Relaxed surfaces of Te9Ir3Pd2 (Cmcm)

Miller indices refer to the conventional cell with roughly a = 12.1 Å, b = 7.0 Å, c = 16.1 Å. A slab's termination, or an adsorbate's site, needn't be the most stable one. Unless it was free, the lattice is the bulk crystal's, which may come from another functional.

A (001) slab with CO added as an adsorbate (1 C, 6 Ir, 1 O, 4 Pd and 18 Te atoms), relaxed in RPBE with the first 20 atoms held:
30
Lattice="7.1392 0 0 -3.5357 6.2022 0 0 0 27.8171" pbc="T T F"
Te 4.796 0.05 5.93
Te 1.247 2.146 5.935
Te -2.331 4.191 5.93
Ir 0.038 0.066 7.257
Ir 3.624 2.133 7.273
Ir 0.058 4.205 7.273
Te 2.415 0.073 8.524
Te -1.133 2.134 8.524
Te 2.453 4.222 8.49
Pd 2.361 0.052 11.277
Pd -1.124 2.077 11.277
Te 1.486 2.558 11.277
Te 4.323 4.155 11.277
Te 1.468 5.814 11.277
Te 2.375 0.016 14.04
Te -1.162 2.072 14.04
Te 2.392 4.117 14.073
Ir 0 0 15.342
Ir 3.578 2.069 15.342
Ir 0.026 4.133 15.342
Te 1.223 2.104 16.555
Te 4.749 4.135 16.655
Te 1.24 6.173 16.655
Te 1.73 2.977 19.453
Pd 4.128 4.306 19.461
Pd 1.696 5.719 19.461
Te 4.407 1.778 20.62
Te -0.638 4.709 20.62
C 3.269 5.626 20.803
O 3.472 5.975 21.904

A (001) slab with CO added as an adsorbate (1 C, 6 Ir, 1 O, 4 Pd and 18 Te atoms), relaxed in RPBE with the first 20 atoms held:
30
Lattice="7.1392 0 0 -3.5357 6.2022 0 0 0 27.8171" pbc="T T F"
Te 4.796 0.05 5.93
Te 1.247 2.146 5.935
Te -2.331 4.191 5.93
Ir 0.038 0.066 7.257
Ir 3.624 2.133 7.273
Ir 0.058 4.205 7.273
Te 2.415 0.073 8.524
Te -1.133 2.134 8.524
Te 2.453 4.222 8.49
Pd 2.361 0.052 11.277
Pd -1.124 2.077 11.277
Te 1.486 2.558 11.277
Te 4.323 4.155 11.277
Te 1.468 5.814 11.277
Te 2.375 0.016 14.04
Te -1.162 2.072 14.04
Te 2.392 4.117 14.073
Ir 0 0 15.342
Ir 3.578 2.069 15.342
Ir 0.026 4.133 15.342
Te 4.746 0 16.571
Te 1.221 2.032 16.575
Te -2.359 4.152 16.665
Pd 0.488 5.873 19.154
Te 5.744 1.665 19.426
Pd -2.112 4.366 19.392
Te 1.784 1.04 19.471
Te 2.283 4.066 19.953
C -1.627 4.452 21.268
O -1.417 4.442 22.4

A (001) slab with CO added as an adsorbate (1 C, 6 Ir, 1 O, 4 Pd and 18 Te atoms), relaxed in RPBE with the first 20 atoms held:
30
Lattice="7.1392 0 0 -3.5357 6.2022 0 0 0 27.8171" pbc="T T F"
Te 4.796 0.05 5.93
Te 1.247 2.146 5.935
Te -2.331 4.191 5.93
Ir 0.038 0.066 7.257
Ir 3.624 2.133 7.273
Ir 0.058 4.205 7.273
Te 2.415 0.073 8.524
Te -1.133 2.134 8.524
Te 2.453 4.222 8.49
Pd 2.361 0.052 11.277
Pd -1.124 2.077 11.277
Te 1.486 2.558 11.277
Te 4.323 4.155 11.277
Te 1.468 5.814 11.277
Te 2.375 0.016 14.04
Te -1.162 2.072 14.04
Te 2.392 4.117 14.073
Ir 0 0 15.342
Ir 3.578 2.069 15.342
Ir 0.026 4.133 15.342
Te 4.792 4.105 16.613
Te 1.218 6.199 16.623
Te 1.253 2.129 16.676
Pd 0.349 0.076 18.303
Pd -1.983 3.969 19.347
Te 2.158 3.902 19.5
Te 5.551 1.342 19.698
C -2.004 5.931 19.926
O 1.964 0.387 20.797
Te -0.071 3.249 21.124

A (001) slab (6 Ir, 4 Pd and 18 Te atoms), relaxed in RPBE with the first 20 atoms held:
28
Lattice="7.1392 0 0 -3.5357 6.2022 0 0 0 27.8171" pbc="T T F"
Te 4.796 0.05 5.93
Te 1.247 2.146 5.935
Te -2.331 4.191 5.93
Ir 0.038 0.066 7.257
Ir 3.624 2.133 7.273
Ir 0.058 4.205 7.273
Te 2.415 0.073 8.524
Te -1.133 2.134 8.524
Te 2.453 4.222 8.49
Pd 2.361 0.052 11.277
Pd -1.124 2.077 11.277
Te 1.486 2.558 11.277
Te 4.323 4.155 11.277
Te 1.468 5.814 11.277
Te 2.375 0.016 14.04
Te -1.162 2.072 14.04
Te 2.392 4.117 14.073
Ir 0 0 15.342
Ir 3.578 2.069 15.342
Ir 0.026 4.133 15.342
Te 1.224 2.107 16.574
Te 4.742 4.127 16.644
Te 1.237 6.164 16.644
Pd 4.214 3.817 19.319
Pd 1.229 5.552 19.319
Te 1.718 2.957 19.426
Te 4.482 1.57 20.722
Te -0.856 4.671 20.722

A (001) slab with CO2H added as an adsorbate (1 C, 1 H, 6 Ir, 2 O, 4 Pd and 18 Te atoms), relaxed in RPBE with the first 20 atoms held:
32
Lattice="7.1392 0 0 -3.5357 6.2022 0 0 0 27.8171" pbc="T T F"
Te 4.796 0.05 5.93
Te 1.247 2.146 5.935
Te -2.331 4.191 5.93
Ir 0.038 0.066 7.257
Ir 3.624 2.133 7.273
Ir 0.058 4.205 7.273
Te 2.415 0.073 8.524
Te -1.133 2.134 8.524
Te 2.453 4.222 8.49
Pd 2.361 0.052 11.277
Pd -1.124 2.077 11.277
Te 1.486 2.558 11.277
Te 4.323 4.155 11.277
Te 1.468 5.814 11.277
Te 2.375 0.016 14.04
Te -1.162 2.072 14.04
Te 2.392 4.117 14.073
Ir 0 0 15.342
Ir 3.578 2.069 15.342
Ir 0.026 4.133 15.342
Te 1.245 2.119 16.642
Te 4.749 4.14 16.607
Te 1.231 6.161 16.612
Pd 4.268 4.258 19.299
Pd 1.393 5.795 19.313
Te 1.877 3.234 19.536
Te 5.688 2.093 19.99
Te -1.131 6.09 19.972
H 4.773 3.776 22.129
C 5.506 2.014 22.264
O 4.993 3.121 22.828
O 5.879 1.049 22.868

A (001) slab with CO2H added as an adsorbate (1 C, 1 H, 6 Ir, 2 O, 4 Pd and 18 Te atoms), relaxed in RPBE with the first 19 atoms held:
32
Lattice="7.1392 0 0 -3.5357 6.2022 0 0 0 27.8171" pbc="T T F"
Te 5.828 2.127 5.424
Te -1.039 6.117 5.424
Te 1.897 3.265 5.85
Pd 4.369 4.23 6.068
Pd 1.511 5.89 6.068
Te 1.236 2.127 8.669
Te 4.756 4.126 8.725
Te 1.229 6.175 8.725
Ir 0 0 9.975
Ir 3.578 2.069 9.975
Ir 0.026 4.133 9.975
Te 2.392 4.117 11.244
Te 2.375 0.016 11.277
Te -1.162 2.072 11.277
Pd 2.361 0.052 14.04
Pd -1.124 2.077 14.04
Te 1.486 2.558 14.04
Te 4.323 4.155 14.04
Te 1.468 5.814 14.04
Te 2.478 0.164 16.787
Te -1.082 2.237 16.789
Te 2.529 4.36 16.823
Ir 0.083 0.14 18.099
Ir 3.719 2.245 18.064
Ir 0.109 4.345 18.078
Te 1.311 2.261 19.265
Te 4.859 0.169 19.422
Te -2.275 4.293 19.424
H 0.495 3.935 21.532
C 1.408 2.247 21.582
O 1.929 1.33 22.151
O 0.847 3.308 22.196
